Relaxed structures: I-42d ZnGeP2(100) on F-43m ZnS(100)

1 cell of ZnGeP2(100) on 4 of ZnS(100), with [010] along [001]; the film is strained by +0.6% and −1.1% in the plane and +0.4% along its normal. The learned potential PET-MAD placed the film on the substrate, for up to three pairs of terminations. DFT then relaxed up to 6 Å on each side of the interface, with the rest of the substrate held and the rest of the film rigid, and the same atoms of each slab alone.

The interface (18 Ge, 36 P, 28 S and 46 Zn atoms), relaxed in r2SCAN+rVV10:
128
Lattice="3.7975 3.7975 0 -7.595 7.595 0 0 0 56" pbc="T T F"
Zn 1.893 1.901 6.684
Zn -1.904 5.698 6.684
S -0.215 1.901 6.884
S -4.012 5.699 6.884
S 0.205 5.699 6.88
S -3.593 9.496 6.88
Zn -0.002 0.001 8.271
Zn -3.799 3.799 8.271
Zn -0.002 3.801 8.271
Zn -3.8 7.598 8.271
S -1.901 3.815 9.623
S 1.896 3.783 9.621
S -5.698 7.613 9.623
S -1.901 7.58 9.621
Zn -1.898 1.899 10.961
Zn 1.899 1.901 10.982
Zn -5.696 5.696 10.961
Zn -1.898 5.698 10.982
S 0 1.899 12.304
S -3.798 5.696 12.304
S 0 5.696 12.304
S -3.798 9.494 12.304
Zn 0 0 13.647
Zn -3.798 3.798 13.647
Zn 0 3.798 13.647
Zn -3.798 7.595 13.647
S -1.899 3.797 14.99
S 1.899 3.797 14.99
S -5.696 7.595 14.99
S -1.899 7.595 14.99
Zn -1.899 1.899 16.332
Zn 1.899 1.899 16.332
Zn -5.696 5.696 16.332
Zn -1.899 5.696 16.332
S 0 1.899 17.675
S -3.798 5.696 17.675
S 0 5.696 17.675
S -3.798 9.494 17.675
Zn 0.005 3.798 19.008
Zn -7.587 7.594 19.027
Zn -3.798 7.595 19.013
Zn -0.007 7.595 19.016
S -1.897 3.811 20.348
S 1.89 3.811 20.347
S -5.679 7.578 20.36
S -1.904 7.574 20.366
Zn -1.86 1.913 21.683
Zn -1.904 5.684 21.71
Zn -5.689 9.497 21.692
Zn -1.928 9.475 21.709
S 0.006 1.905 22.999
S -3.806 9.532 23.005
S -3.796 5.615 23.083
S 0.014 5.724 23.063
Zn -0.003 3.723 24.442
Zn -3.797 7.69 24.439
Zn 0.027 0.028 24.453
Ge -0.046 7.564 24.521
P -5.676 7.599 25.741
P -1.921 7.599 25.732
P -1.901 3.783 25.752
P 1.892 3.777 25.771
Zn -5.691 5.712 27.103
Zn -1.882 5.728 27.122
Ge 1.895 5.673 27.123
Ge -5.715 9.435 27.1
P -0.005 1.9 28.455
P -3.795 5.7 28.488
P 0.016 5.69 28.484
P -3.816 9.473 28.458
Ge -3.796 3.799 29.828
Zn 0 3.783 29.846
Ge -3.798 7.598 29.829
Zn -3.8 11.378 29.828
P -1.913 3.78 31.192
P 1.898 3.794 31.218
P -5.682 7.603 31.194
P -1.898 7.589 31.17
Zn -1.899 5.692 32.556
Ge 1.899 5.695 32.556
Ge -5.697 9.49 32.554
Zn -1.898 9.486 32.556
P 0.001 1.892 33.896
P -3.798 5.693 33.944
P 0.014 5.704 33.92
P -3.812 9.476 33.918
Zn 0.001 3.79 35.282
Ge -3.798 7.594 35.282
Ge -0.001 7.591 35.28
Zn -3.798 11.388 35.282
P -1.913 3.78 36.644
P -5.682 7.603 36.646
P -1.898 7.589 36.622
P 1.898 3.794 36.669
Zn -1.899 5.692 38.008
Ge 1.899 5.695 38.007
Ge -5.697 9.49 38.006
Zn -1.898 9.486 38.008
P 0.001 1.892 39.348
P -3.798 5.693 39.395
P 0.014 5.704 39.372
P -3.812 9.476 39.37
Zn 0.001 3.79 40.734
Ge -3.798 7.594 40.733
Ge -0.001 7.591 40.732
Zn -3.798 11.388 40.734
P -1.913 3.78 42.096
P 1.898 3.794 42.121
P -5.682 7.603 42.097
P -1.898 7.589 42.074
Zn -1.978 5.683 43.419
Ge -1.884 1.894 43.467
Ge -5.655 9.495 43.468
Zn -1.934 9.488 43.494
P -0.057 5.676 44.709
P 0.052 1.915 44.799
P -3.814 5.666 44.849
P -3.82 9.505 44.912
Ge -0.064 7.507 46.12
Zn 0.047 3.855 46.175
Ge -3.847 7.547 46.251
Zn -7.443 7.676 46.291
P -1.923 3.148 47.387
P 1.879 4.692 47.459
P -1.89 7.263 47.589
P -5.587 7.87 47.763
Zn -1.885 9.473 47.954
Ge 1.163 5.811 49.321

The strained slab of I-42d ZnGeP2(100) alone (18 Ge, 36 P and 18 Zn atoms), relaxed in r2SCAN+rVV10:
72
Lattice="3.7975 3.7975 0 -7.595 7.595 0 0 0 38.4" pbc="T T F"
Ge 0.098 6.752 6.559
Zn -0.003 0.005 7.856
P -5.402 7.692 8.079
P 1.586 3.785 8.262
P -0.973 7.575 8.398
P -2.553 3.764 8.473
Zn -5.631 5.864 9.579
Ge -5.746 9.425 9.597
Ge 1.825 5.61 9.722
Zn -1.836 5.736 9.692
P -3.794 9.46 10.936
P -0.026 1.859 10.998
P -3.781 5.739 11.039
P -0.004 5.622 11.126
Zn -0.006 3.698 12.43
Ge -3.793 7.625 12.382
Ge -0.003 7.594 12.379
Zn -3.798 11.342 12.362
P -1.914 3.772 13.747
P -5.683 7.596 13.749
P -1.899 7.582 13.725
P 1.898 3.787 13.772
Zn -1.9 5.685 15.111
Ge 1.898 5.688 15.11
Ge -5.698 9.483 15.109
Zn -1.898 9.479 15.111
P 0 1.885 16.451
P -3.799 5.686 16.498
P 0.014 5.697 16.474
P -3.813 9.469 16.473
Zn 0 3.783 17.837
Ge -3.798 7.587 17.836
Ge -0.001 7.584 17.835
Zn -3.799 11.381 17.837
P -1.914 3.772 19.199
P 1.898 3.787 19.224
P -5.683 7.596 19.2
P -1.899 7.582 19.176
Zn -1.9 5.685 20.563
Ge 1.898 5.688 20.562
Ge -5.698 9.483 20.561
Zn -1.898 9.479 20.563
P 0 1.885 21.902
P -3.799 5.686 21.95
P 0.014 5.697 21.926
P -3.813 9.469 21.924
Zn 0 3.783 23.288
Ge -3.798 7.587 23.288
Ge -0.001 7.584 23.287
Zn -3.799 11.381 23.288
P -1.899 7.582 24.628
P -1.914 3.772 24.65
P 1.898 3.787 24.676
P -5.683 7.596 24.652
Ge -1.884 1.886 26.021
Zn -1.978 5.676 25.973
Ge -5.656 9.488 26.023
Zn -1.935 9.48 26.048
P -0.058 5.669 27.264
P 0.052 1.908 27.354
P -3.815 5.659 27.403
P -3.821 9.498 27.466
Zn 0.046 3.848 28.729
Ge -0.065 7.499 28.674
Ge -3.848 7.54 28.805
Zn -7.444 7.668 28.845
P -1.924 3.141 29.941
P 1.879 4.685 30.014
P -1.891 7.255 30.144
P -5.588 7.863 30.317
Zn -1.885 9.466 30.508
Ge 1.162 5.804 31.876

The interface (18 Ge, 36 P, 28 S and 46 Zn atoms), relaxed in r2SCAN+rVV10:
128
Lattice="3.7975 3.7975 0 -7.595 7.595 0 0 0 57.6" pbc="T T F"
S -0.005 1.899 6.673
S -3.802 5.696 6.673
Zn -0.004 0.452 8.282
Zn -0.002 3.349 8.281
Zn -3.801 4.25 8.282
Zn -3.8 7.146 8.281
S -1.902 3.8 9.544
S 1.893 3.801 9.546
S -5.699 7.598 9.544
S -1.905 7.598 9.546
Zn -1.876 5.699 10.898
Zn 1.87 5.699 10.9
Zn -5.673 9.497 10.898
Zn -1.927 9.497 10.9
S -0.003 1.899 12.226
S -3.8 5.696 12.226
S -0.003 5.697 12.255
S -3.8 9.494 12.255
Zn 0 0 13.581
Zn -3.798 3.798 13.581
Zn 0 3.798 13.581
Zn -3.798 7.595 13.581
S -1.899 3.797 14.924
S 1.899 3.797 14.924
S -5.696 7.595 14.924
S -1.899 7.595 14.924
Zn -1.899 1.899 16.267
Zn 1.899 1.899 16.267
Zn -5.696 5.696 16.267
Zn -1.899 5.696 16.267
S 0 1.899 17.609
S -3.798 5.696 17.609
S 0 5.696 17.609
S -3.798 9.494 17.609
Zn 0 0 18.952
Zn -3.798 3.798 18.952
Zn 0 3.798 18.952
Zn -3.798 7.595 18.952
S -1.905 3.822 20.3
S 1.9 3.81 20.281
S -5.685 7.563 20.291
S -1.901 7.613 20.307
Zn 1.866 5.706 21.627
Zn -5.655 9.483 21.568
Zn -5.652 5.694 21.686
Zn -1.915 5.723 21.661
S 0.039 1.905 22.88
S -0.012 5.769 23.007
S -3.807 9.505 23
S -3.778 5.676 23.081
Zn -0.393 3.834 24.118
Zn 3.723 3.861 24.242
Zn -3.691 7.595 24.342
Zn -3.674 3.777 24.607
S -1.73 3.362 25.746
S -7.328 7.817 26.364
P -3.349 7.834 26.567
P -1.11 7.79 26.57
Ge -0.39 5.583 27.568
Zn -0.507 2.014 27.651
Ge -4.062 5.907 27.843
Zn -4.012 9.807 27.775
P 1.552 2.238 28.976
P -2.162 5.84 29.136
P 1.477 6.003 29.077
P -5.951 6.038 29.177
Ge 1.597 4.119 30.399
Zn -2.199 7.816 30.435
Ge -5.999 7.963 30.442
Zn -2.182 4.009 30.539
P -0.251 4.085 31.828
P 3.487 4.095 31.765
P -4.105 7.898 31.806
P -0.313 7.871 31.842
Zn -0.301 2.184 33.175
Ge -4.099 5.989 33.175
Ge -0.303 5.986 33.173
Zn -4.1 9.783 33.175
P -5.984 5.997 34.539
P -2.2 5.983 34.515
P 1.582 5.972 34.537
P 1.596 2.189 34.562
Zn -2.201 4.087 35.901
Ge 1.597 4.09 35.901
Ge -5.999 7.885 35.899
Zn -2.2 7.881 35.901
P 3.496 4.085 37.241
P -0.288 4.099 37.265
P -4.114 7.871 37.263
P -0.302 7.885 37.288
Zn -0.301 2.184 38.627
Ge -4.099 5.989 38.626
Ge -0.303 5.986 38.625
Zn -4.1 9.783 38.627
P 1.596 2.189 40.014
P -5.984 5.997 39.99
P -2.2 5.983 39.966
P 1.582 5.972 39.989
Zn -2.201 4.087 41.353
Ge 1.597 4.09 41.352
Ge -5.999 7.885 41.351
Zn -2.2 7.881 41.353
P -0.288 4.099 42.716
P 3.496 4.085 42.692
P -4.114 7.871 42.715
P -0.302 7.885 42.74
Zn -0.301 2.184 44.078
Ge -4.099 5.989 44.078
Ge -0.303 5.986 44.077
Zn -4.1 9.783 44.078
P 1.607 5.897 45.446
P -2.189 6.021 45.396
P -2.222 9.807 45.442
P 1.586 2.173 45.473
Zn -2.114 4.097 46.673
Ge -6.054 7.891 46.825
Zn -2.248 7.903 46.825
Ge 1.567 4.008 46.874
P -3.996 4.136 47.955
P -0.324 4.222 48.211
P -4.211 7.792 48.194
P 3.463 4.062 48.286
Zn -1.19 2.312 49.209
Zn -3.527 9.62 49.395
Ge -3.902 5.865 49.502
Ge 0.088 6.209 49.47
P -1.9 6.668 50.834
P -1.904 8.917 50.921

The strained slab of I-42d ZnGeP2(100) alone (18 Ge, 36 P and 18 Zn atoms), relaxed in r2SCAN+rVV10:
72
Lattice="3.7975 3.7975 0 -7.595 7.595 0 0 0 38.4" pbc="T T F"
P -3.222 7.601 6.913
P -0.968 7.605 7.005
Ge -3.982 5.809 8.335
Ge -0.502 5.613 8.365
Zn -3.934 9.196 8.459
Zn -0.41 3.091 8.62
P 1.629 2.225 9.53
P 1.48 6.013 9.609
P -5.898 6.083 9.646
P -2.239 5.879 9.862
Ge 1.694 4.126 10.952
Ge -6.004 7.944 10.992
Zn -2.206 7.917 10.999
Zn -2.203 3.991 11.153
P -0.274 0.306 12.354
P -0.203 4.083 12.372
P -4.114 7.911 12.374
P -0.331 7.88 12.43
Zn -0.292 2.19 13.749
Ge -4.091 5.994 13.748
Ge -0.294 5.992 13.747
Zn -4.092 9.789 13.749
P 1.605 2.195 15.136
P -5.975 6.003 15.112
P -2.191 5.989 15.088
P 1.591 5.978 15.11
Zn -2.193 4.093 16.474
Ge 1.605 4.096 16.474
Ge -5.99 7.891 16.473
Zn -2.191 7.887 16.474
P -0.292 0.293 17.814
P -0.279 4.104 17.838
P -4.105 7.876 17.836
P -4.091 4.093 17.862
Zn -0.292 2.19 19.2
Ge -4.091 5.994 19.2
Ge -0.294 5.992 19.198
Zn -4.092 9.789 19.2
P -2.191 5.989 20.54
P 1.605 2.195 20.587
P -5.975 6.003 20.564
P 1.591 5.978 20.562
Zn -2.193 4.093 21.926
Ge 1.605 4.096 21.926
Ge -5.99 7.891 21.924
Zn -2.191 7.887 21.926
P -0.292 0.293 23.266
P -4.091 4.093 23.313
P -0.279 4.104 23.29
P -4.105 7.876 23.288
Zn -0.292 2.19 24.652
Ge -4.091 5.994 24.652
Ge -0.294 5.992 24.65
Zn -4.092 9.789 24.652
P 1.594 2.178 26.047
P 1.616 5.903 26.02
P -6.011 6.015 26.015
P -2.18 6.026 25.969
Zn -2.105 4.103 27.247
Ge 1.575 4.014 27.447
Ge -6.046 7.897 27.399
Zn -2.24 7.909 27.399
P -3.987 4.142 28.529
P -0.315 4.228 28.785
P -4.202 7.798 28.768
P 3.472 4.068 28.86
Zn -1.181 2.318 29.782
Ge 0.096 6.215 30.043
Zn -3.518 9.625 29.969
Ge -3.893 5.871 30.076
P -1.891 6.674 31.407
P -1.895 8.923 31.494

The interface (18 Ge, 36 P, 28 S and 46 Zn atoms), relaxed in r2SCAN+rVV10:
128
Lattice="3.7975 3.7975 0 -7.595 7.595 0 0 0 56" pbc="T T F"
Zn 1.893 1.901 6.536
Zn -1.904 5.698 6.536
S -0.215 1.901 6.737
S -4.012 5.699 6.737
S 0.205 5.699 6.733
S -3.593 9.496 6.733
Zn -0.002 0.001 8.123
Zn -3.799 3.799 8.123
Zn -0.002 3.801 8.123
Zn -3.8 7.598 8.123
S -1.901 3.815 9.476
S 1.896 3.783 9.474
S -5.698 7.613 9.476
S -1.901 7.58 9.474
Zn -1.898 1.899 10.814
Zn 1.899 1.901 10.835
Zn -5.696 5.696 10.814
Zn -1.898 5.698 10.835
S 0 1.899 12.157
S -3.798 5.696 12.157
S 0 5.696 12.157
S -3.798 9.494 12.157
Zn 0 0 13.5
Zn -3.798 3.798 13.5
Zn 0 3.798 13.5
Zn -3.798 7.595 13.5
S -1.899 3.797 14.843
S 1.899 3.797 14.843
S -5.696 7.595 14.843
S -1.899 7.595 14.843
Zn -1.899 1.899 16.185
Zn 1.899 1.899 16.185
Zn -5.696 5.696 16.185
Zn -1.899 5.696 16.185
S 0 1.899 17.528
S -3.798 5.696 17.528
S 0 5.696 17.528
S -3.798 9.494 17.528
Zn -3.793 3.797 18.871
Zn 0.013 3.79 18.871
Zn -7.585 7.594 18.874
Zn -3.805 7.604 18.872
S -1.887 3.713 20.211
S 1.911 3.71 20.214
S -5.694 7.681 20.229
S -1.903 7.675 20.211
Zn -1.895 5.694 21.405
Zn 1.96 5.539 21.572
Zn -5.733 5.841 21.579
Zn 1.901 1.908 21.736
S -3.761 5.658 22.828
S -0.011 5.707 22.802
S -0.023 1.704 23.082
S -3.765 9.706 23.066
Zn -0.736 3.742 23.445
Zn -3.076 7.657 23.397
P -2.679 3.72 25.014
P -1.241 7.581 25.006
Ge 1.567 5.486 26.295
Ge -1.935 5.729 26.337
Zn 1.636 2.944 26.41
Zn -1.919 9.263 26.447
P -0.257 2.156 27.538
P -3.948 9.775 27.493
P -3.852 6.048 27.625
P -0.162 5.805 27.821
Ge -0.065 0.281 28.899
Zn -3.95 4.057 28.951
Ge -3.946 7.912 28.966
Zn -0.149 3.918 29.104
P 1.847 4.031 30.329
P -5.827 7.846 30.306
P -2.054 7.86 30.337
P -2.074 4.027 30.383
Ge -2.042 2.141 31.702
Zn 1.757 2.137 31.704
Zn -5.839 5.938 31.704
Ge -2.041 5.941 31.703
P -0.141 5.936 33.043
P -0.157 2.127 33.066
P -3.925 5.95 33.067
P -3.94 9.736 33.091
Ge -0.142 0.245 34.429
Zn -3.939 4.035 34.43
Zn -0.143 4.039 34.43
Ge -3.94 7.837 34.428
P -2.041 4.04 35.817
P 1.771 4.051 35.793
P -5.838 7.834 35.769
P -2.056 7.823 35.792
Ge -2.042 2.141 37.154
Zn 1.757 2.137 37.156
Zn -5.839 5.938 37.156
Ge -2.041 5.941 37.155
P -0.157 2.127 38.517
P -3.925 5.95 38.519
P -0.141 5.936 38.495
P -3.94 9.736 38.543
Ge -0.142 0.245 39.881
Zn -3.939 4.035 39.881
Zn -0.143 4.039 39.881
Ge -3.94 7.837 39.88
P 1.771 4.051 41.245
P -5.838 7.834 41.221
P -2.056 7.823 41.243
P -2.041 4.04 41.269
Ge -2.042 2.141 42.605
Zn 1.757 2.137 42.607
Zn -5.839 5.938 42.607
Ge -2.041 5.941 42.607
P -0.13 5.973 43.924
P -0.132 2.052 43.975
P -3.961 5.962 43.97
P -3.951 9.72 44.002
Zn -0.055 4.049 45.202
Ge 3.625 3.96 45.402
Zn -3.987 4.058 45.354
Ge -3.996 7.843 45.354
P -1.937 4.088 46.484
P 1.735 4.174 46.74
P -2.153 7.745 46.723
P -5.871 7.812 46.815
Zn 0.869 2.264 47.737
Zn -5.266 5.774 47.924
Ge -1.651 2.364 47.998
Ge -1.844 5.817 48.031
P -3.643 5.072 49.45
P 0.159 6.62 49.363
